Relaxed surfaces of GaNbO4 (P2/c)

Miller indices refer to the conventional cell with roughly a = 4.6 Å, b = 5.6 Å, c = 5.0 Å, beta = 90.3°. A slab's termination, or an adsorbate's site, needn't be the most stable one. Unless it was free, the lattice is the bulk crystal's, which may come from another functional.

A (010) slab (4 Ga, 4 Nb and 16 O atoms), relaxed in r2SCAN:
24
Lattice="4.6113 0 0 0.0771 4.9496 0 0 0 24.6643" pbc="T T F"
O 3.467 2.669 7.389
O 1.26 4.755 7.389
Ga 2.325 1.237 7.951
Nb 0.058 3.712 8.402
O 3.555 0.33 8.959
O 1.095 2.145 8.959
O 3.602 2.842 10.156
O 1.125 4.583 10.156
Nb 0.019 1.237 10.622
Ga 2.363 3.712 11.366
O 3.367 0.374 11.723
O 1.283 2.101 11.723
O 3.405 2.849 12.941
O 1.322 4.575 12.941
Ga 2.325 1.237 13.298
Nb 0.058 3.712 14.042
O 3.563 0.367 14.508
O 1.087 2.108 14.508
O 3.594 2.805 15.706
O 1.133 4.62 15.706
Nb 0.019 1.237 16.262
Ga 2.363 3.712 16.713
O 3.428 0.194 17.275
O 1.222 2.281 17.275

A (11-1) slab (8 Ga, 8 Nb and 32 O atoms), relaxed in r2SCAN:
48
Lattice="6.8176 0 0 -3.1711 6.5029 0 0 0 25.8099" pbc="T T F"
O -0.447 4.731 7.449
O 4.304 2.713 7.759
O 2.146 4.481 7.757
O 0.549 2.255 8.308
O 2.588 0.705 8.429
Ga 2.491 2.685 8.356
Nb 1.003 5.739 8.459
Nb -1.04 3.39 8.572
Ga 0.779 0.392 8.97
O 5.632 0.37 9.118
O -2.251 5.005 9.437
O 0.465 4.773 9.91
O 2.724 3.02 10.248
O 5.402 2.824 10.521
O 0.794 0.992 10.802
Ga 5.678 1.03 11.166
Nb 4.134 4.333 11.217
O 3.763 0.602 11.33
O 2.648 5.508 11.529
Nb 2.316 1.773 11.696
Ga 0.734 5.108 11.786
O -1.24 5.151 12.142
O 0.925 3.281 12.36
O 3.613 3.072 12.688
O 5.901 1.316 13.122
O 1.77 1.107 13.45
O 0.764 5.74 13.668
Ga -1.209 5.783 14.023
Nb 0.38 2.616 14.114
O 3.694 5.383 14.281
O -1.067 3.786 14.479
Nb 5.379 0.055 14.593
Ga 3.835 3.358 14.644
O 1.902 3.396 15.008
O 4.112 1.564 15.289
O -0.028 1.368 15.562
O -0.94 6.118 15.9
O 1.775 5.886 16.373
O 3.881 4.019 16.692
Ga 1.917 3.996 16.84
Nb 3.736 0.999 17.238
O 0.108 3.683 17.381
Nb -1.479 5.152 17.351
Ga 0.204 1.703 17.453
O 2.147 2.133 17.502
O 5.209 1.675 18.05
O -2.622 6.41 18.053
O -0.029 6.161 18.361

A (011) slab (6 Ga, 6 Nb and 24 O atoms), relaxed in r2SCAN:
36
Lattice="4.6113 0 0 0.0771 7.4551 0 0 0 25.63" pbc="T T F"
O 1.125 3.279 7.407
O 3.477 0.609 7.794
Ga 2.301 2.002 7.949
O 0.831 5.994 8.19
Nb 0.259 4.248 8.812
O 3.426 3.024 9.013
Nb 4.553 7.354 9.207
O 1.279 1.275 9.341
O 3.562 5.647 9.754
O 1.319 3.942 10.273
O 3.574 0.739 10.788
Ga 2.346 2.187 10.791
O 1.12 6.677 11.049
Ga 2.437 5.263 11.268
O 3.411 3.53 11.707
O 1.085 1.856 12.146
Nb 0.056 0.033 12.485
O 3.446 6.117 12.686
O 1.319 4.624 12.944
Nb 4.632 3.253 13.145
O 3.603 1.431 13.484
O 1.354 7.211 13.923
Ga 2.328 5.478 14.362
O 3.645 4.065 14.581
Ga 2.343 1.099 14.839
O 1.115 2.547 14.842
O 3.446 6.799 15.357
O 1.203 5.094 15.876
O 3.409 2.011 16.289
Nb 0.213 3.387 16.423
O 1.262 0.262 16.617
Nb 4.507 6.493 16.818
O 3.935 4.747 17.44
Ga 2.387 1.284 17.681
O 1.211 2.677 17.836
O 3.564 0.007 18.223
